Relaxed structures from a DFT study of the gas-phase reaction Al(CH3)3 + SiF(OSiH3)3 → Al(CH3)2F + Si(CH3)(OSiH3)3; second reactant: a molecular model of a fluoride, surface modeled: silica

They can include metastable forms and fragments. Learned potentials proposed many of the starting structures.

The products' complex (1 Al, 3 C, 1 F, 18 H, 3 O and 4 Si atoms, singlet), relaxed in ωB97X-D3(BJ):
30
pbc="F F F"
Al -0.993 1.189 1.259
C -1.112 0.098 2.878
H -0.977 -0.976 2.66
H -0.368 0.378 3.643
H -2.105 0.201 3.35
C -0.639 3.111 1.277
H -1.506 3.675 1.663
H 0.22 3.383 1.913
H -0.435 3.499 0.263
C -0.227 0.923 -2.445
H 0.504 1.745 -2.49
H -1.214 1.336 -2.198
H -0.273 0.452 -3.439
F -2.078 0.713 0.027
Si 0.287 -0.314 -1.193
O -0.69 -1.576 -0.993
Si -2.282 -1.994 -0.815
H -2.69 -1.915 0.603
H -3.145 -1.17 -1.692
H -2.363 -3.41 -1.26
O 1.779 -0.893 -1.518
Si 2.424 -2.409 -1.631
H 2.095 -3.199 -0.419
H 1.893 -3.094 -2.835
H 3.893 -2.25 -1.743
O 0.55 0.44 0.304
Si 2.067 0.494 1.045
H 2.532 -0.884 1.309
H 3.005 1.223 0.167
H 1.848 1.224 2.309

The reactants' complex (1 Al, 3 C, 1 F, 18 H, 3 O and 4 Si atoms, singlet), relaxed in ωB97X-D3(BJ):
30
pbc="F F F"
Al 1.384 -0.753 1.073
C 2.665 0.536 1.834
H 3.515 0.005 2.3
H 3.094 1.194 1.058
H 2.244 1.185 2.623
C 1.969 -1.709 -0.55
H 2.89 -2.253 -0.265
H 2.251 -1.083 -1.412
H 1.268 -2.483 -0.905
C 0.191 -1.755 2.287
H 0.488 -2.819 2.316
H 0.211 -1.389 3.327
H -0.864 -1.744 1.958
F 1.383 1.317 -1.854
Si -0.044 0.897 -1.334
O -0.585 -0.384 -2.111
Si -1.318 -1.859 -1.977
H -1.444 -2.22 -0.547
H -2.665 -1.738 -2.587
H -0.52 -2.862 -2.714
O 0.058 0.621 0.297
Si -0.679 1.625 1.448
H -0.126 2.988 1.304
H -0.388 1.047 2.769
H -2.134 1.616 1.173
O -1.031 2.161 -1.5
Si -2.612 2.409 -1.917
H -3.398 1.19 -1.599
H -2.697 2.702 -3.367
H -3.11 3.557 -1.126
